Relaxed structures from a DFT study of Zr on Rh's site at the 1/2⟨110⟩ edge dislocation in Rh (Fm-3m)

They can include metastable forms and reference structures, such as a clean host or a free molecule. Learned potentials proposed many of the starting structures, and made any amorphous part.

The defect in the dipole's cell (Rh743Zr), relaxed in PBEsol with the first 504 atoms held:
744
Lattice="41.6992 0 0 0.0692 26.1953 2.3156 0 0 9.2623" pbc="T T T"
Rh 36.153 1.019 0.745
Rh 14 1.176 0.719
Rh 38.925 1.153 0.724
Rh 0.006 1.285 0.7
Rh 11.214 1.309 0.691
Rh 2.791 1.379 0.671
Rh 5.601 1.407 0.656
Rh 8.422 1.389 0.664
Rh 22.491 7.32 0.716
Rh 25.157 7.276 0.715
Rh 27.825 7.275 0.715
Rh 30.493 7.317 0.715
Rh 19.832 7.403 0.717
Rh 33.156 7.396 0.716
Rh 17.188 7.516 0.725
Rh 35.806 7.503 0.72
Rh 38.43 7.634 0.739
Rh 27.861 0.737 0.801
Rh 30.628 0.792 0.788
Rh 33.389 0.894 0.767
Rh 14.578 7.658 0.751
Rh 12.017 7.824 0.811
Rh 41.007 7.792 0.788
Rh 1.848 7.905 0.868
Rh 4.384 7.889 0.949
Rh 9.481 7.899 0.9
Rh 6.939 7.875 0.963
Rh 7.033 3.547 1.344
Rh 12.718 3.399 1.441
Rh 1.308 3.503 1.411
Rh 9.903 3.521 1.391
Rh 4.162 3.551 1.354
Rh 23.738 2.932 1.529
Rh 26.478 2.904 1.532
Rh 29.216 2.93 1.529
Rh 20.998 3.008 1.517
Rh 31.953 3.004 1.519
Rh 18.252 3.119 1.499
Rh 34.696 3.109 1.502
Rh 37.447 3.234 1.481
Rh 15.493 3.253 1.474
Rh 40.213 3.371 1.452
Rh 29.138 9.481 1.477
Rh 31.776 9.541 1.483
Rh 34.407 9.638 1.492
Rh 37.022 9.764 1.509
Rh 13.395 9.936 1.548
Rh 39.62 9.91 1.537
Rh 34.248 16.243 1.51
Rh 36.844 16.389 1.54
Rh 0.509 10.043 1.577
Rh 3.093 10.103 1.615
Rh 5.663 10.103 1.632
Rh 8.229 10.099 1.623
Rh 10.809 10.058 1.59
Rh 39.457 16.518 1.558
Rh 0.388 16.619 1.567
Rh 3.026 16.684 1.574
Rh 5.665 16.708 1.577
Rh 8.304 16.691 1.575
Rh 5.607 5.671 1.94
Rh 2.731 5.662 2.002
Rh 8.459 5.662 1.965
Rh 11.401 5.601 2.108
Rh 16.992 5.339 2.244
Rh 35.967 5.327 2.25
Rh 14.24 5.472 2.208
Rh 38.702 5.452 2.223
Rh 41.498 5.583 2.156
Rh 30.432 11.698 2.241
Rh 7.062 25.436 2.25
Rh 22.426 5.138 2.272
Rh 25.132 5.09 2.277
Rh 27.836 5.09 2.277
Rh 30.541 5.136 2.273
Rh 19.714 5.225 2.262
Rh 33.25 5.219 2.264
Rh 33.052 11.78 2.257
Rh 35.662 11.901 2.276
Rh 38.263 12.043 2.299
Rh 12.157 12.201 2.336
Rh 40.862 12.181 2.328
Rh 32.866 18.359 2.256
Rh 35.438 18.519 2.309
Rh 38.056 18.652 2.33
Rh 1.667 18.846 2.336
Rh 40.704 18.763 2.335
Rh 4.334 18.893 2.336
Rh 7.002 18.897 2.336
Rh 9.669 18.858 2.336
Rh 34.92 25 2.33
Rh 37.693 25.135 2.309
Rh 12.598 25.284 2.283
Rh 40.458 25.262 2.287
Rh 1.52 25.368 2.266
Rh 4.286 25.429 2.251
Rh 9.834 25.385 2.261
Rh 1.765 12.274 2.36
Rh 4.365 12.309 2.383
Rh 6.959 12.308 2.386
Rh 9.555 12.281 2.368
Rh 32.139 24.871 2.355
Rh 15.391 1.105 3.046
Rh 37.538 1.086 3.05
Rh 12.607 1.247 3.021
Rh 40.314 1.221 3.028
Rh 1.398 1.339 3
Rh 4.191 1.401 2.976
Rh 7.014 1.404 2.972
Rh 9.82 1.358 2.991
Rh 23.824 7.293 3.031
Rh 26.491 7.27 3.03
Rh 29.16 7.291 3.031
Rh 21.16 7.357 3.032
Rh 31.826 7.352 3.031
Rh 34.484 7.447 3.033
Rh 18.507 7.456 3.035
Rh 15.878 7.583 3.05
Rh 37.122 7.566 3.042
Rh 31.704 13.924 3.019
Rh 34.305 14.039 3.05
Rh 29.246 0.758 3.112
Rh 32.009 0.839 3.093
Rh 34.77 0.955 3.071
Rh 13.291 7.742 3.093
Rh 39.725 7.71 3.074
Rh 0.58 7.864 3.14
Rh 36.904 14.182 3.078
Rh 39.507 14.319 3.099
Rh 0.423 14.427 3.116
Rh 10.9 14.44 3.12
Rh 3.044 14.491 3.131
Rh 5.663 14.512 3.139
Rh 8.281 14.496 3.134
Rh 36.52 20.767 3.131
Rh 39.245 20.887 3.111
Rh 0.26 20.987 3.099
Rh 2.967 21.057 3.092
Rh 5.671 21.086 3.089
Rh 8.376 21.067 3.091
Rh 3.115 7.908 3.229
Rh 10.748 7.88 3.169
Rh 33.753 20.635 3.176
Rh 5.66 7.875 3.282
Rh 8.213 7.888 3.255
Rh 2.727 3.541 3.696
Rh 5.598 3.55 3.658
Rh 8.47 3.543 3.677
Rh 11.318 3.47 3.736
Rh 25.108 2.911 3.847
Rh 27.847 2.91 3.847
Rh 22.369 2.965 3.84
Rh 30.584 2.962 3.841
Rh 19.627 3.06 3.824
Rh 33.324 3.054 3.827
Rh 16.875 3.184 3.803
Rh 36.07 3.17 3.808
Rh 14.108 3.325 3.774
Rh 38.828 3.302 3.783
Rh 41.604 3.441 3.75
Rh 27.818 9.467 3.79
Rh 30.457 9.506 3.795
Rh 33.093 9.586 3.803
Rh 35.717 9.698 3.815
Rh 38.323 9.835 3.837
Rh 14.689 9.859 3.846
Rh 32.954 16.171 3.806
Rh 35.545 16.317 3.842
Rh 1.567 23.199 3.843
Rh 9.782 23.215 3.841
Rh 4.304 23.256 3.836
Rh 7.043 23.263 3.835
Rh 12.102 10.006 3.884
Rh 40.914 9.983 3.872
Rh 1.802 10.084 3.913
Rh 4.38 10.106 3.942
Rh 6.945 10.101 3.946
Rh 9.517 10.087 3.924
Rh 38.149 16.457 3.866
Rh 40.77 16.573 3.879
Rh 1.706 16.656 3.886
Rh 4.346 16.701 3.892
Rh 6.985 16.704 3.892
Rh 9.623 16.667 3.887
Rh 32.239 22.713 3.938
Rh 35.018 22.852 3.903
Rh 37.778 22.985 3.877
Rh 40.526 23.104 3.858
Rh 9.921 5.642 4.338
Rh 4.181 5.672 4.271
Rh 7.027 5.668 4.258
Rh 1.252 5.631 4.398
Rh 15.623 5.404 4.545
Rh 12.839 5.542 4.488
Rh 40.089 5.519 4.515
Rh 23.779 5.109 4.591
Rh 26.484 5.084 4.593
Rh 29.188 5.107 4.591
Rh 21.071 5.178 4.583
Rh 31.895 5.173 4.585
Rh 18.355 5.279 4.57
Rh 34.607 5.27 4.573
Rh 37.33 5.388 4.554
Rh 31.743 11.733 4.564
Rh 34.359 11.836 4.581
Rh 36.964 11.971 4.602
Rh 39.562 12.115 4.629
Rh 34.145 18.441 4.602
Rh 36.742 18.589 4.638
Rh 39.378 18.711 4.65
Rh 36.308 25.068 4.635
Rh 39.076 25.2 4.614
Rh 0.14 25.319 4.592
Rh 11.216 25.34 4.587
Rh 2.901 25.405 4.573
Rh 5.673 25.44 4.565
Rh 8.449 25.417 4.569
Rh 0.464 12.235 4.659
Rh 10.856 12.248 4.668
Rh 3.066 12.298 4.689
Rh 5.662 12.311 4.703
Rh 8.256 12.3 4.695
Rh 0.334 18.808 4.651
Rh 3 18.874 4.652
Rh 5.669 18.9 4.652
Rh 8.336 18.883 4.652
Rh 30.748 24.82 4.686
Rh 33.53 24.933 4.658
Rh 0.006 1.285 5.331
Rh 11.214 1.309 5.322
Rh 2.791 1.379 5.302
Rh 5.601 1.407 5.287
Rh 8.422 1.389 5.295
Rh 22.491 7.32 5.347
Rh 25.157 7.276 5.346
Rh 27.825 7.275 5.346
Rh 30.493 7.317 5.347
Rh 19.832 7.403 5.348
Rh 33.156 7.396 5.347
Rh 27.861 0.737 5.432
Rh 30.628 0.792 5.419
Rh 33.389 0.894 5.398
Rh 36.153 1.019 5.376
Rh 14 1.176 5.35
Rh 38.925 1.153 5.355
Rh 17.188 7.516 5.356
Rh 35.806 7.503 5.351
Rh 38.43 7.634 5.37
Rh 14.578 7.658 5.382
Rh 12.017 7.824 5.443
Rh 41.007 7.792 5.419
Rh 33.005 13.975 5.351
Rh 35.604 14.11 5.38
Rh 38.204 14.253 5.405
Rh 40.813 14.378 5.423
Rh 1.733 14.465 5.44
Rh 9.59 14.474 5.443
Rh 37.885 20.829 5.435
Rh 40.603 20.94 5.42
Rh 1.614 21.026 5.41
Rh 9.729 21.04 5.409
Rh 4.32 21.077 5.406
Rh 7.023 21.083 5.405
Rh 1.848 7.905 5.5
Rh 9.481 7.899 5.531
Rh 4.354 14.506 5.452
Rh 6.972 14.509 5.454
Rh 32.336 20.574 5.542
Rh 35.145 20.702 5.464
Rh 4.384 7.889 5.58
Rh 6.939 7.875 5.594
Rh 1.308 3.503 6.042
Rh 7.033 3.547 5.975
Rh 9.903 3.521 6.022
Rh 4.162 3.551 5.985
Rh 20.998 3.008 6.148
Rh 18.252 3.119 6.13
Rh 34.696 3.109 6.133
Rh 37.447 3.234 6.112
Rh 15.493 3.252 6.105
Rh 12.718 3.399 6.072
Rh 40.213 3.371 6.083
Rh 29.138 9.481 6.108
Rh 31.776 9.541 6.114
Rh 34.407 9.638 6.123
Rh 37.022 9.764 6.14
Rh 34.248 16.243 6.141
Rh 5.673 23.266 6.15
Rh 23.738 2.932 6.16
Rh 26.478 2.904 6.163
Rh 29.216 2.93 6.161
Rh 31.953 3.004 6.15
Rh 13.395 9.936 6.179
Rh 39.62 9.91 6.169
Rh 0.509 10.043 6.208
Rh 3.093 10.103 6.246
Rh 10.809 10.058 6.221
Rh 36.844 16.389 6.171
Rh 39.457 16.518 6.189
Rh 0.388 16.619 6.198
Rh 3.026 16.684 6.205
Rh 5.665 16.708 6.208
Rh 8.304 16.691 6.206
Rh 33.633 22.782 6.235
Rh 36.4 22.92 6.205
Rh 39.153 23.047 6.183
Rh 0.198 23.155 6.166
Rh 2.935 23.233 6.154
Rh 8.413 23.245 6.153
Rh 11.152 23.174 6.163
Rh 5.663 10.103 6.263
Rh 8.229 10.099 6.254
Rh 2.731 5.662 6.633
Rh 5.607 5.671 6.571
Rh 8.459 5.662 6.597
Rh 11.401 5.601 6.739
Rh 14.24 5.472 6.839
Rh 41.498 5.583 6.787
Rh 22.426 5.138 6.903
Rh 25.132 5.09 6.908
Rh 27.836 5.09 6.908
Rh 30.541 5.136 6.904
Rh 19.714 5.225 6.893
Rh 33.25 5.219 6.895
Rh 16.992 5.339 6.875
Rh 35.967 5.327 6.881
Rh 38.702 5.452 6.854
Rh 30.432 11.698 6.872
Rh 33.052 11.78 6.888
Rh 35.662 11.901 6.907
Rh 38.263 12.043 6.93
Rh 32.866 18.359 6.887
Rh 35.438 18.519 6.94
Rh 37.693 25.135 6.94
Rh 12.598 25.284 6.914
Rh 40.458 25.262 6.919
Rh 1.52 25.368 6.897
Rh 4.286 25.429 6.883
Rh 7.062 25.436 6.881
Rh 9.834 25.385 6.892
Rh 12.157 12.201 6.967
Rh 40.862 12.181 6.959
Rh 1.765 12.274 6.991
Rh 4.365 12.309 7.014
Rh 6.959 12.308 7.017
Rh 9.555 12.281 6.999
Rh 38.056 18.652 6.961
Rh 1.667 18.846 6.967
Rh 40.704 18.763 6.967
Rh 4.334 18.893 6.967
Rh 7.002 18.897 6.967
Rh 9.669 18.858 6.967
Rh 32.139 24.871 6.986
Rh 34.92 25 6.961
Rh 1.398 1.339 7.631
Rh 4.191 1.401 7.607
Rh 7.014 1.404 7.603
Rh 9.82 1.358 7.622
Rh 31.704 13.924 7.65
Rh 29.246 0.758 7.742
Rh 32.009 0.839 7.724
Rh 34.77 0.955 7.702
Rh 15.391 1.105 7.677
Rh 37.538 1.086 7.681
Rh 12.607 1.247 7.652
Rh 40.314 1.221 7.659
Rh 23.824 7.293 7.662
Rh 26.491 7.27 7.661
Rh 29.16 7.291 7.662
Rh 21.16 7.357 7.663
Rh 31.826 7.352 7.662
Rh 34.484 7.447 7.663
Rh 18.507 7.456 7.666
Rh 15.878 7.583 7.681
Rh 37.122 7.566 7.673
Rh 13.291 7.742 7.723
Rh 39.725 7.71 7.705
Rh 34.305 14.039 7.682
Rh 36.904 14.182 7.709
Rh 39.507 14.319 7.73
Rh 0.423 14.427 7.747
Rh 39.245 20.887 7.742
Rh 0.26 20.987 7.73
Rh 2.967 21.057 7.723
Rh 5.671 21.086 7.721
Rh 8.376 21.067 7.722
Rh 0.58 7.864 7.771
Rh 10.748 7.88 7.8
Rh 10.9 14.44 7.751
Rh 3.044 14.491 7.762
Rh 5.663 14.512 7.77
Rh 8.281 14.496 7.765
Rh 33.753 20.635 7.808
Rh 36.52 20.767 7.763
Rh 3.115 7.909 7.86
Rh 5.66 7.875 7.913
Rh 8.213 7.888 7.885
Rh 2.727 3.541 8.327
Rh 5.598 3.55 8.288
Rh 8.47 3.543 8.308
Rh 16.874 3.183 8.434
Rh 36.07 3.17 8.439
Rh 14.108 3.325 8.405
Rh 38.828 3.302 8.414
Rh 41.604 3.441 8.381
Rh 11.318 3.469 8.366
Rh 27.818 9.467 8.421
Rh 30.457 9.506 8.426
Rh 33.093 9.586 8.434
Rh 35.717 9.698 8.446
Rh 32.954 16.171 8.437
Rh 25.108 2.911 8.478
Rh 27.847 2.91 8.478
Rh 22.369 2.965 8.471
Rh 30.584 2.962 8.472
Rh 19.627 3.06 8.455
Rh 33.324 3.054 8.457
Rh 38.323 9.835 8.468
Rh 14.689 9.859 8.477
Rh 12.102 10.006 8.515
Rh 40.914 9.983 8.503
Rh 1.802 10.084 8.544
Rh 35.545 16.317 8.473
Rh 38.149 16.457 8.497
Rh 40.77 16.573 8.51
Rh 1.706 16.656 8.517
Rh 4.346 16.701 8.523
Rh 6.985 16.704 8.523
Rh 9.623 16.667 8.518
Rh 35.018 22.852 8.534
Rh 37.778 22.985 8.508
Rh 40.526 23.104 8.489
Rh 1.567 23.199 8.474
Rh 9.782 23.215 8.472
Rh 4.304 23.256 8.467
Rh 7.043 23.263 8.466
Rh 4.38 10.106 8.573
Rh 6.945 10.101 8.577
Rh 9.517 10.087 8.555
Rh 32.239 22.713 8.569
Rh 4.181 5.672 8.902
Rh 7.027 5.668 8.889
Rh 1.251 5.631 9.029
Rh 9.921 5.642 8.969
Rh 12.839 5.542 9.119
Rh 40.089 5.519 9.145
Rh 23.779 5.109 9.221
Rh 26.484 5.084 9.224
Rh 29.188 5.107 9.222
Rh 21.071 5.178 9.214
Rh 31.895 5.173 9.216
Rh 18.355 5.279 9.201
Rh 34.607 5.27 9.204
Rh 15.623 5.404 9.176
Rh 37.33 5.388 9.185
Rh 31.743 11.733 9.195
Rh 34.359 11.836 9.212
Rh 36.964 11.971 9.233
Rh 34.145 18.441 9.233
Rh 39.076 25.2 9.245
Rh 0.14 25.319 9.223
Rh 11.216 25.34 9.218
Rh 2.901 25.405 9.204
Rh 5.673 25.44 9.196
Rh 8.449 25.417 9.2
Rh 39.562 12.115 9.259
Rh 0.464 12.235 9.29
Rh 10.856 12.248 9.299
Rh 3.066 12.298 9.32
Rh 5.662 12.311 9.334
Rh 8.256 12.3 9.326
Rh 36.742 18.589 9.269
Rh 39.378 18.711 9.28
Rh 0.334 18.808 9.282
Rh 3 18.874 9.282
Rh 5.669 18.9 9.283
Rh 8.336 18.883 9.282
Rh 30.748 24.82 9.317
Rh 33.53 24.933 9.288
Rh 36.308 25.068 9.266
Rh 33.005 13.975 9.982
Rh 35.604 14.11 10.011
Rh 38.204 14.253 10.035
Rh 1.614 21.026 10.041
Rh 9.729 21.04 10.04
Rh 4.32 21.078 10.036
Rh 7.023 21.083 10.036
Rh 40.813 14.378 10.054
Rh 1.733 14.465 10.071
Rh 4.354 14.506 10.083
Rh 6.972 14.509 10.085
Rh 9.59 14.474 10.074
Rh 35.145 20.702 10.095
Rh 37.885 20.829 10.066
Rh 40.603 20.94 10.051
Rh 32.336 20.574 10.173
Rh 36.4 22.92 10.836
Rh 39.153 23.047 10.813
Rh 0.198 23.155 10.796
Rh 2.935 23.233 10.785
Rh 8.413 23.245 10.784
Rh 11.152 23.174 10.794
Rh 5.673 23.266 10.781
Rh 33.633 22.782 10.866
Rh 16.779 1.034 0.744
Rh 25.09 0.744 0.803
Rh 22.316 0.799 0.789
Rh 19.548 0.902 0.768
Rh 23.934 16.079 1.421
Rh 29.079 16.065 1.431
Rh 21.224 9.546 1.484
Rh 23.86 9.483 1.477
Rh 26.499 9.462 1.474
Rh 18.596 9.646 1.496
Rh 15.987 9.78 1.516
Rh 21.355 16.123 1.468
Rh 31.661 16.115 1.468
Rh 18.774 16.25 1.503
Rh 16.174 16.403 1.534
Rh 13.563 16.533 1.556
Rh 10.938 16.633 1.567
Rh 25.238 18.303 2.086
Rh 27.795 18.283 2.096
Rh 22.577 11.701 2.24
Rh 25.194 11.664 2.228
Rh 27.812 11.662 2.229
Rh 22.7 18.253 2.186
Rh 30.331 18.261 2.17
Rh 19.957 11.783 2.257
Rh 17.35 11.912 2.277
Rh 14.752 12.062 2.304
Rh 20.126 18.366 2.275
Rh 17.571 18.528 2.308
Rh 14.961 18.669 2.332
Rh 12.323 18.78 2.335
Rh 18.143 25.015 2.334
Rh 15.367 25.154 2.307
Rh 23.737 24.802 2.388
Rh 26.549 24.77 2.398
Rh 29.357 24.785 2.384
Rh 20.937 24.879 2.359
Rh 21.31 13.912 3.03
Rh 23.91 13.876 2.988
Rh 26.506 13.86 2.976
Rh 29.102 13.869 2.989
Rh 18.711 14.046 3.048
Rh 26.477 0.734 3.119
Rh 20.933 0.846 3.093
Rh 23.7 0.765 3.111
Rh 18.166 0.964 3.071
Rh 16.113 14.194 3.076
Rh 13.512 14.336 3.1
Rh 16.528 20.783 3.144
Rh 13.796 20.907 3.114
Rh 11.083 21.005 3.099
Rh 19.297 20.649 3.208
Rh 22.232 20.539 3.329
Rh 30.873 20.53 3.305
Rh 25.123 20.511 3.413
Rh 27.959 20.499 3.413
Rh 25.227 16.071 3.731
Rh 27.794 16.065 3.734
Rh 22.542 9.509 3.795
Rh 25.18 9.468 3.79
Rh 19.909 9.59 3.805
Rh 17.29 9.71 3.819
Rh 22.651 16.084 3.765
Rh 30.369 16.079 3.763
Rh 20.063 16.175 3.804
Rh 17.471 16.322 3.836
Rh 14.87 16.47 3.863
Rh 12.253 16.588 3.878
Rh 20.826 22.717 3.94
Rh 18.032 22.867 3.917
Rh 15.273 23.003 3.881
Rh 12.523 23.125 3.857
Rh 23.684 22.646 3.999
Rh 26.546 22.625 4.026
Rh 29.411 22.625 3.993
Rh 23.981 18.288 4.429
Rh 26.522 18.297 4.393
Rh 29.066 18.265 4.44
Rh 23.886 11.676 4.548
Rh 26.503 11.659 4.542
Rh 29.122 11.675 4.549
Rh 21.418 18.301 4.511
Rh 31.598 18.293 4.531
Rh 21.266 11.738 4.564
Rh 18.652 11.842 4.582
Rh 16.049 11.983 4.604
Rh 13.454 12.136 4.635
Rh 18.841 18.442 4.592
Rh 16.268 18.599 4.636
Rh 13.646 18.728 4.648
Rh 16.753 25.085 4.638
Rh 13.981 25.222 4.611
Rh 10.996 18.824 4.651
Rh 22.329 24.829 4.687
Rh 25.137 24.778 4.711
Rh 27.956 24.769 4.709
Rh 19.541 24.939 4.662
Rh 22.611 13.893 5.322
Rh 25.21 13.866 5.293
Rh 27.804 13.86 5.295
Rh 30.403 13.889 5.317
Rh 25.089 0.744 5.433
Rh 22.316 0.8 5.42
Rh 19.55 0.902 5.398
Rh 16.781 1.033 5.374
Rh 20.007 13.98 5.353
Rh 17.408 14.115 5.375
Rh 14.812 14.268 5.404
Rh 12.206 14.393 5.425
Rh 15.16 20.847 5.442
Rh 12.439 20.959 5.421
Rh 17.915 20.714 5.486
Rh 20.773 20.581 5.582
Rh 23.693 20.528 5.689
Rh 26.537 20.502 5.74
Rh 29.4 20.505 5.694
Rh 26.51 16.069 6.047
Rh 21.224 9.546 6.114
Rh 23.861 9.482 6.107
Rh 26.498 9.464 6.105
Rh 18.596 9.645 6.126
Rh 15.988 9.783 6.147
Rh 21.359 16.126 6.099
Rh 23.943 16.072 6.061
Rh 29.08 16.065 6.061
Rh 31.662 16.115 6.099
Rh 18.763 16.234 6.136
Rh 16.173 16.399 6.168
Rh 13.563 16.533 6.187
Rh 10.938 16.633 6.198
Rh 19.44 22.78 6.246
Rh 16.655 22.933 6.211
Rh 13.898 23.066 6.183
Rh 25.114 22.635 6.334
Rh 27.979 22.621 6.333
Rh 22.243 22.697 6.267
Rh 30.834 22.656 6.278
Rh 22.699 18.292 6.748
Rh 25.238 18.294 6.714
Rh 27.797 18.287 6.721
Rh 20.138 18.331 6.833
Rh 30.332 18.261 6.801
Rh 22.575 11.698 6.872
Rh 25.194 11.665 6.86
Rh 27.813 11.661 6.859
Rh 19.959 11.779 6.888
Rh 17.349 11.911 6.909
Rh 14.751 12.06 6.934
Rh 17.58 18.524 6.933
Rh 15.368 25.153 6.939
Rh 14.964 18.667 6.955
Rh 12.324 18.78 6.965
Rh 23.732 24.8 7.018
Rh 26.546 24.769 7.027
Rh 29.357 24.785 7.015
Rh 20.934 24.883 6.992
Rh 18.149 25.008 6.962
Rh 21.31 13.933 7.649
Rh 23.919 13.856 7.616
Rh 26.51 13.856 7.607
Rh 29.104 13.867 7.619
Rh 20.933 0.846 7.726
Rh 23.702 0.766 7.744
Rh 18.165 0.967 7.702
Rh 18.698 14.014 7.672
Rh 16.109 14.193 7.707
Rh 13.51 14.335 7.731
Rh 13.799 20.906 7.744
Rh 11.084 21.005 7.73
Rh 26.48 0.737 7.751
Rh 19.341 20.625 7.84
Rh 16.534 20.778 7.776
Rh 30.877 20.53 7.935
Rh 22.314 20.618 7.926
Rh 27.96 20.501 8.042
Rh 25.116 20.506 8.053
Rh 22.541 9.51 8.427
Rh 25.179 9.467 8.421
Rh 19.909 9.591 8.436
Rh 22.649 16.09 8.383
Rh 25.23 16.062 8.361
Rh 27.796 16.061 8.364
Rh 30.37 16.08 8.394
Rh 20.055 16.152 8.429
Rh 17.289 9.708 8.451
Rh 17.468 16.317 8.466
Rh 14.868 16.468 8.493
Rh 12.252 16.588 8.509
Rh 18.048 22.855 8.538
Rh 15.276 23.002 8.511
Rh 12.524 23.125 8.488
Rh 29.413 22.625 8.624
Rh 20.838 22.723 8.582
Rh 23.716 22.669 8.648
Rh 26.544 22.627 8.656
Rh 26.537 18.298 9.025
Rh 23.988 18.262 9.057
Rh 29.062 18.265 9.071
Zr 21.408 18.44 9.14
Rh 21.266 11.744 9.195
Rh 23.885 11.676 9.182
Rh 26.504 11.657 9.174
Rh 29.122 11.675 9.181
Rh 18.652 11.838 9.216
Rh 16.049 11.985 9.237
Rh 31.596 18.292 9.163
Rh 18.83 18.413 9.241
Rh 13.982 25.221 9.242
Rh 13.454 12.136 9.266
Rh 16.247 18.602 9.266
Rh 13.65 18.728 9.28
Rh 11 18.824 9.282
Rh 22.333 24.834 9.321
Rh 25.146 24.787 9.345
Rh 27.956 24.769 9.339
Rh 19.542 24.945 9.289
Rh 16.758 25.081 9.264
Rh 22.611 13.899 9.948
Rh 25.209 13.864 9.925
Rh 27.803 13.861 9.927
Rh 30.403 13.889 9.949
Rh 20.01 13.982 9.981
Rh 17.413 14.119 10.009
Rh 14.814 14.269 10.036
Rh 12.206 14.393 10.057
Rh 17.917 20.712 10.11
Rh 15.159 20.849 10.074
Rh 12.439 20.959 10.052
Rh 23.668 20.511 10.332
Rh 29.402 20.505 10.324
Rh 20.76 20.672 10.28
Rh 26.543 20.502 10.367
Rh 26.509 16.071 10.675
Rh 16.65 22.934 10.839
Rh 13.897 23.067 10.815
Rh 22.282 22.689 10.926
Rh 30.834 22.656 10.91
Rh 19.393 22.824 10.881
Rh 25.12 22.632 10.971
Rh 27.978 22.621 10.963
